Crystal record: Nb2Co2GeSi (Pmc21)

Nb2Co2GeSi was modelled from Nb2Ni2GeSi (Pmc21; itself a constructed crystal) by replacing Ni by Co.

We optimised the atoms and lattice with plane-wave r2SCAN in VASP, keeping the symmetry. We then ran OFR2 (VASP) on the result. For comparison we relaxed it with PBEsol (VASP) and the machine-learned potential PET-OMat-S.

Computing times, on virtual CPUs of a shared Intel Xeon server
Method | k-points | One run
r2SCAN (VASP) | 9×5×6 | not given
r2SCAN (GPAW) | 9×5×6 | 4.9 min on 8 CPUs
PBEsol (VASP) | 9×5×6 | not given
OFR2 (VASP) | 9×5×6 | not given
PET-OMat-S | n/a | under 1 s on 1 CPU
One run is the wall time to compute the 12-atom cell from scratch, at fixed geometry with those k-points, plus any analysis of its bands, orbitals and charges, which differs between methods.

The properties listed below are for a state with no moment on Co. OFR2 is an orbital-free form of r2SCAN, made for metals, which takes the density's Laplacian in place of the kinetic energy density. The density of states is a broadened average over interpolated bands, and can be 20% or more from the value at the Fermi level itself.

data_Nb2Co2GeSi
_symmetry_space_group_name_H-M 'Pmc21'
_symmetry_Int_Tables_number 26
_cell_length_a 3.677
_cell_length_b 7.059
_cell_length_c 6.263
_cell_angle_alpha 90
_cell_angle_beta 90
_cell_angle_gamma 90
loop_
_atom_site_label
_atom_site_fract_x
_atom_site_fract_y
_atom_site_fract_z
Si1 0.5 0.1328 0.7088
Co1 0 0.694 0.126
Co2 0.5 0.179 0.3462
Ge1 0 0.3676 0.2551
Nb1 0 0.0672 0.0007
Nb2 0.5 0.5695 0.4605

Property | r2SCAN | PBEsol | PET-OMat-S | OFR2
Formation energy (eV/atom) | −0.576 | −0.684 | −0.593 | n/a
Volume per atom (Å³) | 13.55 | 13.38 | 13.89 | n/a
Bulk modulus (GPa) | n/a | n/a | 202 | n/a
Density of states within 0.4 eV of E_F (states/eV per atom) | 0.50 | 0.57 | n/a | 0.56

It has no band gap in r2SCAN, and the states at the Fermi level are mainly Co d and Nb d.

At 0 K, PET-OMat-S finds no imaginary vibration in a supercell of 48 atoms.